Relaxed structures from a DFT study of SiH2(NHtBu)2 adsorbed on TiN(111), with a full layer of O in the places of the next N, and H on one O in three

They can include metastable forms and reference structures, such as a clean host or a free molecule. Learned potentials proposed many of the starting structures, and made any amorphous part.

A slab (C8H29N65O42SiTi84), relaxed in r2SCAN+rVV10 with the first 84 atoms held:
229
Lattice="13.6884 0 0 -6.8442 11.8545 0 0 0 34" pbc="T T F"
O 4.563 0 5
O 1.629 0.565 5
O 12.385 1.129 5
O 9.452 1.694 5
O 6.518 2.258 5
O 3.585 2.822 5
O 0.652 3.387 5
O -2.281 3.951 5
O 8.474 4.516 5
O 5.541 5.08 5
O 2.607 5.645 5
O -0.326 6.21 5
O -3.259 6.774 5
O 7.496 7.338 5
O 4.563 7.903 5
O 1.63 8.467 5
O -1.304 9.032 5
O -4.237 9.597 5
O 6.518 10.161 5
O 3.585 10.726 5
O 0.652 11.29 5
Ti 9.126 0 5.95
Ti 6.192 0.565 5.95
Ti 3.259 1.129 5.95
Ti 0.326 1.694 5.95
Ti 11.081 2.258 5.95
Ti 8.148 2.822 5.95
Ti 5.215 3.387 5.95
Ti 2.281 3.951 5.95
Ti -0.652 4.516 5.95
Ti 10.103 5.08 5.95
Ti 7.17 5.645 5.95
Ti 4.237 6.21 5.95
Ti 1.304 6.774 5.95
Ti -1.63 7.338 5.95
Ti -4.563 7.903 5.95
Ti 6.192 8.467 5.95
Ti 3.259 9.032 5.95
Ti 0.326 9.597 5.95
Ti -2.607 10.161 5.95
Ti -5.541 10.726 5.95
Ti 5.215 11.29 5.95
N 0 0 7.17
N 10.755 0.565 7.17
N 7.822 1.129 7.17
N 4.889 1.694 7.17
N 1.956 2.258 7.17
N -0.978 2.822 7.17
N 9.777 3.387 7.17
N 6.844 3.951 7.17
N 3.911 4.516 7.17
N 0.978 5.08 7.17
N -1.956 5.645 7.17
N 8.8 6.21 7.17
N 5.867 6.774 7.17
N 2.933 7.338 7.17
N 0 7.903 7.17
N -2.933 8.467 7.17
N 7.822 9.032 7.17
N 4.889 9.597 7.17
N 1.956 10.161 7.17
N -0.978 10.726 7.17
N -3.911 11.29 7.17
Ti 4.563 0 8.389
Ti 1.629 0.565 8.389
Ti 12.385 1.129 8.389
Ti 9.452 1.694 8.389
Ti 6.518 2.258 8.389
Ti 3.585 2.822 8.389
Ti 0.652 3.387 8.389
Ti -2.281 3.951 8.389
Ti 8.474 4.516 8.389
Ti 5.541 5.08 8.389
Ti 2.607 5.645 8.389
Ti -0.326 6.21 8.389
Ti -3.259 6.774 8.389
Ti 7.496 7.338 8.389
Ti 4.563 7.903 8.389
Ti 1.63 8.467 8.389
Ti -1.304 9.032 8.389
Ti -4.237 9.597 8.389
Ti 6.518 10.161 8.389
Ti 3.585 10.726 8.389
Ti 0.652 11.29 8.389
N 9.122 0.001 9.611
N 6.198 0.564 9.613
N 3.261 1.124 9.612
N 0.326 1.697 9.61
N 11.088 2.259 9.611
N 8.149 2.818 9.612
N 5.213 3.388 9.613
N 2.288 3.952 9.613
N -0.648 4.514 9.611
N 10.104 5.082 9.613
N 7.177 5.645 9.613
N 4.239 6.206 9.613
N 1.303 6.777 9.615
N -1.623 7.338 9.614
N -4.56 7.898 9.613
N 6.192 8.468 9.611
N 3.265 9.031 9.612
N 0.328 9.592 9.614
N -2.608 10.161 9.613
N -5.532 10.725 9.611
N 5.215 11.286 9.609
Ti 10.756 0.564 10.827
Ti 4.894 1.69 10.835
Ti 1.961 2.256 10.833
Ti -0.971 2.825 10.846
Ti 9.782 3.384 10.835
Ti 6.848 3.95 10.834
Ti 0.985 5.08 10.836
Ti -1.949 5.641 10.838
Ti 8.808 6.208 10.85
Ti 5.875 6.772 10.836
Ti 2.937 7.339 10.838
Ti -2.927 8.463 10.838
Ti 7.828 9.029 10.832
Ti 4.893 9.595 10.849
Ti 1.962 10.156 10.838
Ti -0.975 10.722 10.836
Ti -6.837 11.853 10.824
Ti 7.826 1.127 10.851
Ti 3.915 4.516 10.852
Ti 0.002 7.902 10.852
Ti -3.906 11.287 10.854
N 1.643 0.553 12.063
N 12.391 1.138 12.053
N 9.443 1.688 12.063
N 6.531 2.247 12.068
N 3.591 2.832 12.069
N 0.643 3.382 12.067
N -2.265 3.943 12.066
N 8.48 4.526 12.067
N 5.534 5.074 12.066
N 2.62 5.634 12.069
N -0.319 6.217 12.074
N -3.269 6.769 12.071
N 7.508 7.331 12.07
N 4.567 7.915 12.068
N 1.629 8.465 12.075
N -1.29 9.021 12.072
N -4.231 9.605 12.071
N 6.515 10.153 12.054
N 3.592 10.713 12.06
N 0.657 11.299 12.069
N -2.29 11.847 12.069
Ti 0.387 1.635 13.24
Ti 11.015 2.235 13.232
Ti 8.168 2.898 13.249
Ti 5.28 3.333 13.249
Ti 10.168 5.026 13.245
Ti 4.257 6.284 13.244
Ti 1.371 6.722 13.249
Ti -5.619 10.699 13.246
Ti 5.225 11.341 13.223
Ti 2.346 11.804 13.244
Ti 6.115 0.535 13.253
Ti 3.277 1.205 13.251
Ti 2.206 3.922 13.252
Ti -0.633 4.589 13.264
Ti 7.095 5.617 13.25
Ti -1.706 7.31 13.255
Ti -4.553 7.984 13.255
Ti 6.237 8.428 13.254
Ti 3.208 9.015 13.279
Ti 0.349 9.673 13.253
Ti -2.542 10.105 13.253
O 10.766 0.564 14.267
O 4.894 1.691 14.269
O 1.957 2.25 14.265
O 9.789 3.379 14.269
O 6.853 3.949 14.27
O 0.988 5.078 14.271
O -1.951 5.638 14.275
O 5.878 6.771 14.263
O 2.942 7.336 14.271
O -2.93 8.464 14.273
O 7.82 9.035 14.283
O 1.964 10.163 14.275
O -0.97 10.722 14.271
O 6.83 11.85 14.254
O 7.824 1.123 14.381
O -0.965 2.797 14.376
O 3.917 4.514 14.383
O 8.805 6.204 14.383
O 0.006 7.899 14.386
O 4.913 9.619 14.376
O -3.914 11.288 14.382
H 7.822 1.106 15.344
H -0.947 2.682 15.338
H 3.917 4.513 15.345
H 8.817 6.188 15.345
H 0.008 7.894 15.348
H -3.94 11.298 15.345
H 5.131 9.773 15.373
H 11.513 0.822 16.028
H 4.343 7.713 16.145
H 9.536 1.97 16.315
H 11.324 3.591 16.465
H 6.573 9.411 16.686
H 3.062 9.817 16.728
H -6.156 11.72 16.703
N 5.73 9.94 16.913
N 11.909 0.918 16.963
H 5.78 7.26 17.069
C 4.779 7.695 17.143
C 9.639 1.725 17.375
Si 6.218 11.583 17.375
H 9.279 0.709 17.549
C 11.557 3.305 17.494
H -1.058 3.414 17.667
C 3.437 9.709 17.749
C 11.112 1.862 17.779
H 4.169 7.038 17.768
C 4.831 9.089 17.76
H 9.019 2.421 17.944
H 11.035 4.011 18.145
H 3.446 10.695 18.215
H 2.744 9.076 18.309
H 6.465 11.689 18.832
H 6.368 8.584 19.208
C 5.349 8.977 19.196
C 11.264 1.59 19.272
H 10.979 0.567 19.525
H 12.29 1.749 19.606
H 5.351 9.943 19.703
H 10.618 2.27 19.829
H 4.716 8.297 19.77

A slab (C8H29N65O42SiTi84), relaxed in r2SCAN+rVV10 with the first 84 atoms held:
229
Lattice="13.6884 0 0 -6.8442 11.8545 0 0 0 34" pbc="T T F"
O 4.563 0 5
O 1.629 0.565 5
O 12.385 1.129 5
O 9.452 1.694 5
O 6.518 2.258 5
O 3.585 2.822 5
O 0.652 3.387 5
O -2.281 3.951 5
O 8.474 4.516 5
O 5.541 5.08 5
O 2.607 5.645 5
O -0.326 6.21 5
O -3.259 6.774 5
O 7.496 7.338 5
O 4.563 7.903 5
O 1.63 8.467 5
O -1.304 9.032 5
O -4.237 9.597 5
O 6.518 10.161 5
O 3.585 10.726 5
O 0.652 11.29 5
Ti 9.126 0 5.95
Ti 6.192 0.565 5.95
Ti 3.259 1.129 5.95
Ti 0.326 1.694 5.95
Ti 11.081 2.258 5.95
Ti 8.148 2.822 5.95
Ti 5.215 3.387 5.95
Ti 2.281 3.951 5.95
Ti -0.652 4.516 5.95
Ti 10.103 5.08 5.95
Ti 7.17 5.645 5.95
Ti 4.237 6.21 5.95
Ti 1.304 6.774 5.95
Ti -1.63 7.338 5.95
Ti -4.563 7.903 5.95
Ti 6.192 8.467 5.95
Ti 3.259 9.032 5.95
Ti 0.326 9.597 5.95
Ti -2.607 10.161 5.95
Ti -5.541 10.726 5.95
Ti 5.215 11.29 5.95
N 0 0 7.17
N 10.755 0.565 7.17
N 7.822 1.129 7.17
N 4.889 1.694 7.17
N 1.956 2.258 7.17
N -0.978 2.822 7.17
N 9.777 3.387 7.17
N 6.844 3.951 7.17
N 3.911 4.516 7.17
N 0.978 5.08 7.17
N -1.956 5.645 7.17
N 8.8 6.21 7.17
N 5.867 6.774 7.17
N 2.933 7.338 7.17
N 0 7.903 7.17
N -2.933 8.467 7.17
N 7.822 9.032 7.17
N 4.889 9.597 7.17
N 1.956 10.161 7.17
N -0.978 10.726 7.17
N -3.911 11.29 7.17
Ti 4.563 0 8.389
Ti 1.629 0.565 8.389
Ti 12.385 1.129 8.389
Ti 9.452 1.694 8.389
Ti 6.518 2.258 8.389
Ti 3.585 2.822 8.389
Ti 0.652 3.387 8.389
Ti -2.281 3.951 8.389
Ti 8.474 4.516 8.389
Ti 5.541 5.08 8.389
Ti 2.607 5.645 8.389
Ti -0.326 6.21 8.389
Ti -3.259 6.774 8.389
Ti 7.496 7.338 8.389
Ti 4.563 7.903 8.389
Ti 1.63 8.467 8.389
Ti -1.304 9.032 8.389
Ti -4.237 9.597 8.389
Ti 6.518 10.161 8.389
Ti 3.585 10.726 8.389
Ti 0.652 11.29 8.389
N 9.124 0.002 9.614
N 6.199 0.565 9.614
N 3.261 1.124 9.613
N 0.324 1.694 9.613
N 11.087 2.257 9.614
N 8.15 2.819 9.613
N 5.216 3.387 9.612
N 2.289 3.95 9.611
N -0.652 4.511 9.611
N 10.102 5.082 9.614
N 7.177 5.645 9.613
N 4.241 6.205 9.61
N 1.302 6.775 9.609
N -1.624 7.338 9.612
N -4.56 7.899 9.614
N 6.192 8.47 9.613
N 3.267 9.034 9.612
N 0.328 9.593 9.611
N -2.608 10.162 9.614
N -5.534 10.726 9.614
N 5.217 11.287 9.613
Ti 10.759 0.562 10.837
Ti 4.893 1.692 10.838
Ti 1.959 2.256 10.835
Ti 9.782 3.385 10.835
Ti 6.85 3.949 10.836
Ti 3.919 4.513 10.846
Ti 0.981 5.074 10.827
Ti -1.951 5.644 10.837
Ti 5.874 6.772 10.834
Ti 2.94 7.336 10.824
Ti 0.004 7.902 10.849
Ti -2.926 8.462 10.838
Ti 7.828 9.03 10.836
Ti 1.961 10.161 10.833
Ti -0.971 10.725 10.836
Ti -6.839 11.85 10.836
Ti 7.829 1.13 10.851
Ti -0.974 2.82 10.852
Ti 8.802 6.207 10.851
Ti 4.892 9.596 10.854
Ti -3.905 11.288 10.852
N 1.642 0.553 12.069
N 12.39 1.137 12.071
N 9.441 1.686 12.07
N 6.529 2.249 12.072
N 3.595 2.833 12.066
N 0.643 3.38 12.063
N -2.27 3.939 12.068
N 8.481 4.527 12.07
N 5.532 5.074 12.067
N 2.62 5.636 12.054
N -0.326 6.216 12.06
N -3.259 6.77 12.074
N 7.511 7.328 12.069
N 4.569 7.914 12.064
N 1.624 8.466 12.055
N -1.29 9.019 12.068
N -4.231 9.606 12.069
N 6.51 10.155 12.07
N 3.597 10.715 12.07
N 0.658 11.296 12.071
N -2.289 11.85 12.067
Ti 3.278 1.207 13.25
Ti 0.389 1.64 13.247
Ti 2.216 3.924 13.232
Ti -0.632 4.589 13.246
Ti 10.171 5.029 13.249
Ti 4.25 6.287 13.243
Ti 1.347 6.734 13.222
Ti 6.257 8.413 13.248
Ti 3.183 9 13.247
Ti -2.542 10.109 13.242
Ti 6.117 0.536 13.252
Ti 11.002 2.228 13.254
Ti 8.166 2.901 13.251
Ti 5.277 3.337 13.261
Ti 7.095 5.618 13.252
Ti -1.679 7.316 13.277
Ti -4.541 7.979 13.251
Ti 0.337 9.65 13.259
Ti -5.617 10.697 13.255
Ti 5.232 11.367 13.256
Ti 2.341 11.791 13.252
O 10.758 0.559 14.272
O 4.894 1.691 14.273
O 1.962 2.261 14.269
O 9.784 3.385 14.271
O 6.851 3.95 14.272
O 0.989 5.078 14.267
O -1.945 5.638 14.274
O 5.867 6.771 14.265
O 2.924 7.323 14.254
O -2.924 8.464 14.271
O 7.83 9.027 14.27
O 1.96 10.147 14.282
O -0.969 10.724 14.266
O -6.836 11.852 14.272
O 7.826 1.126 14.384
O -0.977 2.819 14.381
O 3.906 4.534 14.378
O 8.805 6.206 14.384
O 0.034 7.89 14.376
O 4.889 9.586 14.382
O -3.904 11.286 14.383
H 7.826 1.139 15.346
H -0.983 2.826 15.345
H 3.848 4.626 15.34
H 8.804 6.202 15.347
H 4.878 9.558 15.345
H -3.896 11.281 15.346
H 0.287 7.891 15.376
H 1.69 5.3 16.045
H -1.588 9.081 16.156
H 0.917 3.142 16.3
H 3.326 3.041 16.495
H -1.374 6.596 16.616
H 3.344 7.82 16.72
H 1.163 9.044 16.74
N 0.83 8.099 16.935
N 2.057 5.466 16.982
C -1.29 9.297 17.181
H -0.759 10.253 17.188
C 0.82 3.393 17.359
Si 2.23 7.112 17.398
C 3.302 3.403 17.526
H -0.108 3.945 17.52
H 4.194 4.004 17.72
C -1.156 6.85 17.657
C 2.032 4.226 17.79
C -0.422 8.184 17.76
H -2.196 9.408 17.781
H 0.777 2.459 17.924
H -0.557 6.044 18.085
H 3.338 2.522 18.173
H -2.098 6.901 18.207
H 2.496 7.184 18.853
C -0.115 8.503 19.225
C 1.941 4.527 19.283
H 0.462 9.428 19.308
H 1.062 5.132 19.515
H 2.824 5.057 19.643
H 0.454 7.705 19.703
H 1.863 3.588 19.835
H -1.045 8.633 19.781

A slab (C8H29N65O42SiTi84), relaxed in r2SCAN+rVV10 with the first 84 atoms held:
229
Lattice="13.6884 0 0 -6.8442 11.8545 0 0 0 34" pbc="T T F"
O 4.563 0 5
O 1.629 0.565 5
O 12.385 1.129 5
O 9.452 1.694 5
O 6.518 2.258 5
O 3.585 2.822 5
O 0.652 3.387 5
O -2.281 3.951 5
O 8.474 4.516 5
O 5.541 5.08 5
O 2.607 5.645 5
O -0.326 6.21 5
O -3.259 6.774 5
O 7.496 7.338 5
O 4.563 7.903 5
O 1.63 8.467 5
O -1.304 9.032 5
O -4.237 9.597 5
O 6.518 10.161 5
O 3.585 10.726 5
O 0.652 11.29 5
Ti 9.126 0 5.95
Ti 6.192 0.565 5.95
Ti 3.259 1.129 5.95
Ti 0.326 1.694 5.95
Ti 11.081 2.258 5.95
Ti 8.148 2.822 5.95
Ti 5.215 3.387 5.95
Ti 2.281 3.951 5.95
Ti -0.652 4.516 5.95
Ti 10.103 5.08 5.95
Ti 7.17 5.645 5.95
Ti 4.237 6.21 5.95
Ti 1.304 6.774 5.95
Ti -1.63 7.338 5.95
Ti -4.563 7.903 5.95
Ti 6.192 8.467 5.95
Ti 3.259 9.032 5.95
Ti 0.326 9.597 5.95
Ti -2.607 10.161 5.95
Ti -5.541 10.726 5.95
Ti 5.215 11.29 5.95
N 0 0 7.17
N 10.755 0.565 7.17
N 7.822 1.129 7.17
N 4.889 1.694 7.17
N 1.956 2.258 7.17
N -0.978 2.822 7.17
N 9.777 3.387 7.17
N 6.844 3.951 7.17
N 3.911 4.516 7.17
N 0.978 5.08 7.17
N -1.956 5.645 7.17
N 8.8 6.21 7.17
N 5.867 6.774 7.17
N 2.933 7.338 7.17
N 0 7.903 7.17
N -2.933 8.467 7.17
N 7.822 9.032 7.17
N 4.889 9.597 7.17
N 1.956 10.161 7.17
N -0.978 10.726 7.17
N -3.911 11.29 7.17
Ti 4.563 0 8.389
Ti 1.629 0.565 8.389
Ti 12.385 1.129 8.389
Ti 9.452 1.694 8.389
Ti 6.518 2.258 8.389
Ti 3.585 2.822 8.389
Ti 0.652 3.387 8.389
Ti -2.281 3.951 8.389
Ti 8.474 4.516 8.389
Ti 5.541 5.08 8.389
Ti 2.607 5.645 8.389
Ti -0.326 6.21 8.389
Ti -3.259 6.774 8.389
Ti 7.496 7.338 8.389
Ti 4.563 7.903 8.389
Ti 1.63 8.467 8.389
Ti -1.304 9.032 8.389
Ti -4.237 9.597 8.389
Ti 6.518 10.161 8.389
Ti 3.585 10.726 8.389
Ti 0.652 11.29 8.389
N 9.124 0.002 9.614
N 6.2 0.564 9.614
N 3.265 1.124 9.608
N 0.324 1.694 9.608
N 11.087 2.257 9.613
N 8.152 2.818 9.614
N 5.215 3.389 9.612
N 2.289 3.955 9.611
N -0.651 4.513 9.612
N 10.104 5.081 9.614
N 7.178 5.645 9.614
N 4.239 6.207 9.612
N 1.301 6.777 9.613
N -1.623 7.34 9.616
N -4.56 7.899 9.613
N 6.19 8.468 9.613
N 3.264 9.032 9.613
N 0.327 9.592 9.614
N -2.606 10.16 9.613
N -5.533 10.723 9.61
N 5.213 11.284 9.611
Ti 10.76 0.562 10.837
Ti 4.897 1.692 10.833
Ti 1.964 2.257 10.816
Ti -0.974 2.821 10.849
Ti 9.786 3.382 10.841
Ti 6.852 3.949 10.835
Ti 0.983 5.083 10.831
Ti -1.948 5.644 10.841
Ti 5.872 6.769 10.834
Ti 2.936 7.337 10.838
Ti -2.929 8.466 10.841
Ti 7.825 9.031 10.836
Ti 1.958 10.159 10.835
Ti -0.973 10.723 10.84
Ti -3.904 11.287 10.846
Ti 6.845 11.847 10.822
Ti 7.826 1.126 10.853
Ti 3.916 4.517 10.851
Ti 8.808 6.207 10.852
Ti 0.007 7.902 10.853
Ti 4.89 9.594 10.851
N 1.642 0.553 12.044
N 12.385 1.133 12.058
N 9.453 1.689 12.076
N 6.535 2.248 12.069
N 3.592 2.834 12.058
N 0.648 3.385 12.05
N -2.266 3.937 12.071
N 8.482 4.526 12.071
N 5.533 5.074 12.068
N 2.619 5.634 12.068
N -0.32 6.217 12.074
N -3.267 6.769 12.071
N 7.509 7.326 12.067
N 4.567 7.911 12.069
N 1.617 8.46 12.072
N -1.299 9.028 12.079
N -4.226 9.608 12.069
N 6.509 10.154 12.062
N 3.597 10.713 12.069
N 0.659 11.301 12.072
N -2.288 11.846 12.066
Ti 3.277 1.197 13.231
Ti 0.375 1.64 13.209
Ti 5.281 3.333 13.246
Ti 2.208 3.916 13.239
Ti 10.172 5.027 13.249
Ti -4.546 7.981 13.25
Ti 6.255 8.412 13.244
Ti -5.599 10.699 13.237
Ti 5.244 11.362 13.248
Ti 6.117 0.54 13.253
Ti 11.029 2.233 13.276
Ti 8.171 2.898 13.253
Ti -0.639 4.573 13.258
Ti 7.094 5.616 13.253
Ti 4.253 6.286 13.253
Ti 1.363 6.709 13.253
Ti -1.705 7.311 13.255
Ti 3.179 9.001 13.252
Ti 0.342 9.676 13.254
Ti -2.556 10.122 13.28
Ti 2.351 11.801 13.25
O 1.945 2.239 14.245
O 10.769 0.555 14.274
O 4.886 1.694 14.264
O 9.789 3.382 14.277
O 6.851 3.947 14.27
O 0.986 5.06 14.284
O -1.944 5.64 14.274
O 5.874 6.772 14.27
O 2.937 7.332 14.273
O -2.931 8.466 14.278
O 7.821 9.032 14.259
O 1.963 10.158 14.273
O -0.971 10.726 14.278
O -6.831 11.853 14.277
O 7.828 1.125 14.385
O -0.925 2.801 14.363
O 3.913 4.505 14.377
O 8.805 6.207 14.384
O 0.005 7.9 14.387
O 4.893 9.591 14.382
O -3.933 11.333 14.376
H 7.825 1.121 15.348
H -0.565 2.733 15.31
H 3.903 4.473 15.34
H 8.808 6.204 15.346
H 0.005 7.909 15.349
H 4.878 9.582 15.344
H -4.151 11.608 15.31
H 0.929 0.032 16.289
H 11.39 3.737 16.26
H -4.122 9.654 16.279
H 11.742 1.237 16.479
H 2.779 2.835 16.499
H 0.416 3.811 16.63
N 1.754 0.333 16.808
N 0.208 2.833 16.833
H 7.894 9.6 16.831
Si 1.742 2.037 17.186
C -4.765 9.779 17.15
H -2.561 11.403 17.152
C -1.967 3.859 17.291
H -1.5 4.844 17.386
C 12.036 1.389 17.52
C -1.002 2.756 17.723
H 12.721 0.588 17.805
C -4.619 11.159 17.788
H 10.836 3.844 17.931
H -4.496 9.01 17.878
H 11.144 1.304 18.144
C -3.143 11.431 18.076
H 3.843 0.554 18.544
H 2.071 2.151 18.632
H -2.746 10.676 18.757
H 7.21 10.951 18.89
C -5.429 11.176 19.089
C -0.648 2.955 19.197
H -0.102 3.89 19.344
H 1.476 0.289 19.589
H -0.034 2.139 19.58
H -1.56 2.997 19.796
H -5.049 10.418 19.777

A slab (C8H29N65O42SiTi84), relaxed in r2SCAN+rVV10 with the first 84 atoms held:
229
Lattice="13.6884 0 0 -6.8442 11.8545 0 0 0 34" pbc="T T F"
O 4.563 0 5
O 1.629 0.565 5
O 12.385 1.129 5
O 9.452 1.694 5
O 6.518 2.258 5
O 3.585 2.822 5
O 0.652 3.387 5
O -2.281 3.951 5
O 8.474 4.516 5
O 5.541 5.08 5
O 2.607 5.645 5
O -0.326 6.21 5
O -3.259 6.774 5
O 7.496 7.338 5
O 4.563 7.903 5
O 1.63 8.467 5
O -1.304 9.032 5
O -4.237 9.597 5
O 6.518 10.161 5
O 3.585 10.726 5
O 0.652 11.29 5
Ti 9.126 0 5.95
Ti 6.192 0.565 5.95
Ti 3.259 1.129 5.95
Ti 0.326 1.694 5.95
Ti 11.081 2.258 5.95
Ti 8.148 2.822 5.95
Ti 5.215 3.387 5.95
Ti 2.281 3.951 5.95
Ti -0.652 4.516 5.95
Ti 10.103 5.08 5.95
Ti 7.17 5.645 5.95
Ti 4.237 6.21 5.95
Ti 1.304 6.774 5.95
Ti -1.63 7.338 5.95
Ti -4.563 7.903 5.95
Ti 6.192 8.467 5.95
Ti 3.259 9.032 5.95
Ti 0.326 9.597 5.95
Ti -2.607 10.161 5.95
Ti -5.541 10.726 5.95
Ti 5.215 11.29 5.95
N 0 0 7.17
N 10.755 0.565 7.17
N 7.822 1.129 7.17
N 4.889 1.694 7.17
N 1.956 2.258 7.17
N -0.978 2.822 7.17
N 9.777 3.387 7.17
N 6.844 3.951 7.17
N 3.911 4.516 7.17
N 0.978 5.08 7.17
N -1.956 5.645 7.17
N 8.8 6.21 7.17
N 5.867 6.774 7.17
N 2.933 7.338 7.17
N 0 7.903 7.17
N -2.933 8.467 7.17
N 7.822 9.032 7.17
N 4.889 9.597 7.17
N 1.956 10.161 7.17
N -0.978 10.726 7.17
N -3.911 11.29 7.17
Ti 4.563 0 8.389
Ti 1.629 0.565 8.389
Ti 12.385 1.129 8.389
Ti 9.452 1.694 8.389
Ti 6.518 2.258 8.389
Ti 3.585 2.822 8.389
Ti 0.652 3.387 8.389
Ti -2.281 3.951 8.389
Ti 8.474 4.516 8.389
Ti 5.541 5.08 8.389
Ti 2.607 5.645 8.389
Ti -0.326 6.21 8.389
Ti -3.259 6.774 8.389
Ti 7.496 7.338 8.389
Ti 4.563 7.903 8.389
Ti 1.63 8.467 8.389
Ti -1.304 9.032 8.389
Ti -4.237 9.597 8.389
Ti 6.518 10.161 8.389
Ti 3.585 10.726 8.389
Ti 0.652 11.29 8.389
N 9.125 0.002 9.612
N 6.2 0.565 9.612
N 3.261 1.124 9.612
N 0.324 1.695 9.613
N 11.088 2.258 9.613
N 8.151 2.819 9.612
N 5.214 3.388 9.612
N 2.288 3.952 9.613
N -0.65 4.512 9.613
N 10.103 5.083 9.614
N 7.177 5.645 9.613
N 4.239 6.205 9.613
N 1.303 6.775 9.612
N -1.623 7.338 9.613
N -4.56 7.898 9.613
N 6.191 8.469 9.613
N 3.267 9.032 9.612
N 0.328 9.592 9.611
N -2.609 10.162 9.612
N -5.534 10.726 9.612
N 5.217 11.286 9.612
Ti 10.76 0.562 10.836
Ti 4.894 1.69 10.832
Ti 1.959 2.256 10.832
Ti 9.785 3.385 10.835
Ti 6.85 3.95 10.835
Ti 0.985 5.078 10.836
Ti -1.952 5.645 10.837
Ti 5.873 6.771 10.835
Ti 2.938 7.337 10.834
Ti -2.928 8.462 10.834
Ti 7.828 9.03 10.834
Ti 1.962 10.159 10.832
Ti -0.972 10.726 10.831
Ti -6.839 11.851 10.834
Ti 7.829 1.129 10.851
Ti -0.974 2.821 10.852
Ti 3.918 4.514 10.85
Ti 8.802 6.207 10.851
Ti 0.005 7.901 10.851
Ti 4.893 9.595 10.853
Ti -3.907 11.288 10.85
N 1.642 0.553 12.067
N 12.39 1.139 12.069
N 9.443 1.686 12.069
N 6.532 2.247 12.066
N 3.591 2.832 12.066
N 0.643 3.38 12.066
N -2.269 3.94 12.069
N 8.48 4.527 12.069
N 5.532 5.075 12.067
N 2.618 5.637 12.069
N -0.322 6.221 12.07
N -3.261 6.771 12.073
N 7.511 7.327 12.068
N 4.57 7.912 12.067
N 1.626 8.46 12.061
N -1.294 9.018 12.062
N -4.232 9.606 12.066
N 6.511 10.155 12.067
N 3.598 10.716 12.068
N 0.659 11.299 12.065
N -2.29 11.849 12.063
Ti 6.118 0.535 13.245
Ti 3.279 1.206 13.248
Ti 0.391 1.639 13.247
Ti 8.166 2.9 13.25
Ti 5.28 3.332 13.245
Ti 2.206 3.922 13.249
Ti -0.635 4.592 13.25
Ti 10.168 5.027 13.247
Ti 4.249 6.287 13.246
Ti -4.542 7.979 13.25
Ti 6.258 8.412 13.246
Ti 3.187 9.005 13.245
Ti 0.34 9.652 13.235
Ti -2.545 10.108 13.239
Ti 11.003 2.228 13.254
Ti 7.093 5.616 13.253
Ti 1.353 6.732 13.258
Ti -1.687 7.316 13.28
Ti -5.617 10.696 13.252
Ti 5.233 11.368 13.251
Ti 2.343 11.793 13.25
O 10.759 0.558 14.271
O 4.898 1.687 14.268
O 1.963 2.254 14.267
O 9.783 3.384 14.271
O 6.849 3.948 14.271
O 0.985 5.072 14.259
O -1.95 5.639 14.272
O 5.873 6.773 14.269
O 2.937 7.343 14.281
O -2.927 8.47 14.272
O 7.829 9.028 14.271
O 1.959 10.147 14.282
O -0.975 10.719 14.257
O -6.837 11.851 14.27
O 7.826 1.125 14.381
O -0.973 2.818 14.382
O 3.915 4.503 14.373
O 8.806 6.206 14.383
O 0.007 7.912 14.377
O 4.9 9.595 14.378
O -3.904 11.285 14.38
H 7.828 1.129 15.344
H -0.967 2.822 15.344
H 3.925 4.494 15.337
H 8.821 6.201 15.345
H 4.926 9.586 15.341
H -3.901 11.28 15.343
H 0.143 8.059 15.372
H 0.141 11.002 16.119
H 3.915 6.218 16.318
H 1.624 6.11 16.446
H 1.564 8.987 16.357
H -1.698 9.35 16.498
H 3.807 8.617 16.749
N 0.837 8.525 16.9
H 5.542 6.085 16.963
C 4.486 6.038 17.23
C 0.431 10.931 17.167
H 1.504 11.125 17.26
H 5.472 8.588 17.375
C -1.406 9.272 17.547
H 4.253 5.046 17.626
Si 1.351 6.992 17.59
C 4.416 8.491 17.649
C 0.089 9.545 17.707
H -0.109 11.694 17.733
H -1.652 8.266 17.895
H -1.991 9.987 18.131
C 4.134 7.109 18.261
H 0.2 6.517 18.393
H 4.162 9.289 18.351
N 2.715 6.972 18.639
C 0.473 9.496 19.191
H 6.04 7.003 19.285
H 1.542 9.678 19.32
C 4.977 6.918 19.517
H 2.551 7.311 19.577
H 0.222 8.534 19.643
H -0.073 10.267 19.74
H 4.793 5.935 19.952
H 4.735 7.679 20.266

The free adsorbate (C8H22N2Si), relaxed in r2SCAN+rVV10:
33
C8H22N2Si
Si 1.03 0.592 0.36
H 0.828 0.453 1.828
H 2.44 1.037 0.144
C 0.077 -3.275 -0.456
C 1.159 -2.245 -0.127
C 2.389 -2.493 -1.007
C 1.55 -2.371 1.343
N 0.613 -0.905 -0.373
H 0.445 -4.292 -0.308
H -0.798 -3.12 0.177
H -0.236 -3.179 -1.499
H 3.168 -1.76 -0.789
H 2.799 -3.493 -0.845
H 2.126 -2.402 -2.064
H 1.919 -3.378 1.543
H 0.693 -2.179 1.991
H 2.343 -1.667 1.606
H 0.305 -0.799 -1.332
C -1.869 2.969 -1.252
C -1.292 2.233 -0.044
C -2.128 0.99 0.247
C -1.305 3.159 1.178
N 0.087 1.829 -0.367
H -1.27 3.854 -1.486
H -1.871 2.318 -2.128
H -2.891 3.298 -1.057
H -2.144 0.321 -0.614
H -1.729 0.434 1.098
H -3.153 1.28 0.486
H -0.7 4.049 0.988
H -0.892 2.646 2.048
H -2.32 3.484 1.418
H 0.627 2.613 -0.706
